Relaxed point defects in VMn4N5 (I-4)

Each is one defect in a periodic cell, named by the atoms that it adds and removes. Nearby atoms may have rearranged, and its site needn't be the most stable one. Unless it was free, the lattice is the bulk crystal's, which may come from another functional.

One N vacancy (Mn40N49V10, net moment 0.9 μB), relaxed in r2SCAN:
99
Lattice="-7.0174 7.0903 -4.5795 -10.5193 -3.5284 -2.2741 -6.9926 -0.0379 9.0603" pbc="T T T"
V -14.034 0.039 -4.573
Mn -9.855 5.673 -4.594
Mn -15.457 2.883 -4.508
Mn -12.597 4.266 -4.543
N -8.389 6.458 -3.554
N -12.698 0.678 -3.504
N -13.999 3.516 -3.465
N -16.881 2.186 -3.355
N -9.869 2.189 -3.348
N -11.194 4.901 -3.325
V -10.524 -3.509 -2.268
Mn -11.98 -0.67 -2.254
Mn -16.102 0.721 -2.263
Mn -9.046 0.747 -2.292
Mn -13.342 2.13 -2.314
Mn -6.32 2.132 -2.316
V -17.533 3.542 -2.304
V -10.523 3.536 -2.288
Mn -14.736 5.01 -2.344
Mn -7.739 5.011 -2.345
N -18.903 2.903 -1.28
N -4.869 2.919 -1.258
N -9.184 -2.881 -1.19
N -11.862 2.867 -1.243
N -16.18 4.17 -1.238
N -9.171 4.169 -1.228
N -13.374 -1.366 -1.057
N -14.689 1.365 -1.061
N -13.354 5.719 -1.087
N -6.364 -1.358 -1.046
N -7.657 1.383 -1.049
Mn -11.134 1.295 -0.179
Mn -18.242 1.461 -0.08
Mn -4.23 1.467 -0.052
Mn -9.836 5.65 -0.067
Mn -12.58 -2.817 0.022
Mn -9.832 -1.41 -0.007
V -14.005 0.011 -0.026
V -7.018 0.013 -0.009
Mn -15.442 2.858 0.027
Mn -8.438 2.854 0.043
Mn -19.603 4.248 -0.013
Mn -12.578 4.24 -0.015
N -15.373 -0.634 1.005
N -8.377 -0.615 1.037
N -12.63 0.636 1.012
N -5.66 0.626 1.064
N -21.018 3.511 1.066
N -13.983 3.485 1.063
N -6.979 3.483 1.09
N -11.181 -2.184 1.241
N -16.866 2.17 1.177
N -9.88 2.156 1.168
N -18.191 4.893 1.19
N -11.177 4.89 1.197
Mn -14.728 -2.079 2.208
Mn -20.346 2.112 2.194
Mn -13.332 2.088 2.201
Mn -6.319 2.104 2.236
V -17.519 3.533 2.224
V -10.506 3.524 2.225
Mn -14.726 4.988 2.177
Mn -11.917 -0.67 2.305
Mn -4.922 -0.685 2.333
Mn -16.077 0.71 2.261
Mn -9.091 0.713 2.282
Mn -11.935 6.39 2.284
N -11.876 2.888 3.249
N -17.494 -0.051 3.323
N -18.883 2.887 3.254
N -16.17 4.164 3.293
N -9.162 4.156 3.299
N -3.466 -0.05 3.368
N -10.472 -0.048 3.369
N -13.361 5.706 3.444
N -13.341 -1.379 3.457
N -14.672 1.348 3.478
N -7.679 1.343 3.486
N -21.7 1.359 3.451
Mn -18.224 1.429 4.444
Mn -16.845 -1.418 4.493
Mn -9.824 -1.443 4.507
V -13.992 -0.016 4.499
V -6.994 -0.009 4.53
Mn -11.227 1.456 4.467
Mn -12.58 4.229 4.518
Mn -15.438 2.844 4.556
Mn -8.437 2.839 4.568
N -15.368 -0.658 5.519
N -8.36 -0.661 5.552
N -12.653 0.61 5.583
N -5.648 0.623 5.603
N -13.985 3.475 5.601
N -9.856 2.152 5.73
N -18.176 -2.184 5.753
Mn -14.751 -2.07 6.766
Mn -9.069 0.686 6.811
Mn -11.929 -0.704 6.857
N -10.475 -0.071 7.896
